Relaxed surfaces of Sc5Ta2B12 (C2/m)

Miller indices refer to the conventional cell with roughly a = 5.4 Å, b = 9.3 Å, c = 23.5 Å, beta = 94.4°. A slab's termination, or an adsorbate's site, needn't be the most stable one. Unless it was free, the lattice is the bulk crystal's, which may come from another functional.

A (001) slab (36 B, 15 Sc and 6 Ta atoms), relaxed in r2SCAN:
57
Lattice="5.3924 0 0 -2.696 4.67 0 0 0 35.4061" pbc="T T F"
Sc 2.696 1.557 7.446
Sc 0 3.113 7.446
Sc 0 0 7.477
B 1.79 0 9.175
B 3.603 0 9.175
B -0.895 1.55 9.175
B 0.895 1.55 9.175
B -1.801 3.12 9.175
B 1.802 3.12 9.174
Ta 0 0 10.911
Sc 2.696 1.557 10.895
Sc 0 3.113 10.895
B 1.784 0 12.606
B 3.609 0 12.606
B -0.892 1.545 12.606
B 0.892 1.545 12.606
B -1.804 3.125 12.606
B 1.804 3.125 12.606
Ta 0 0 14.309
Sc 2.696 1.557 14.32
Sc 0 3.113 14.32
B 1.8 0 16.023
B 3.592 0 16.023
B -0.9 1.559 16.023
B 0.9 1.559 16.023
B -1.796 3.111 16.023
B 1.796 3.111 16.023
Sc 0 0 17.703
Ta 2.696 1.557 17.703
Ta 0 3.113 17.703
B 1.8 0 19.383
B 3.592 0 19.383
B -0.9 1.559 19.383
B 0.9 1.559 19.383
B -1.796 3.111 19.383
B 1.796 3.111 19.383
Ta 0 0 21.097
Sc 2.696 1.557 21.086
Sc 0 3.113 21.086
B 1.784 0 22.8
B 3.608 0 22.8
B -0.892 1.545 22.8
B 0.892 1.545 22.8
B -1.804 3.125 22.8
B 1.804 3.125 22.8
Ta 0 0 24.495
Sc 2.696 1.557 24.511
Sc 0 3.113 24.511
B 1.79 0 26.232
B 3.603 0 26.231
B -0.895 1.55 26.232
B 0.895 1.55 26.232
B -1.801 3.12 26.231
B 1.802 3.12 26.231
Sc 0 0 27.929
Sc 2.696 1.557 27.96
Sc 0 3.113 27.96
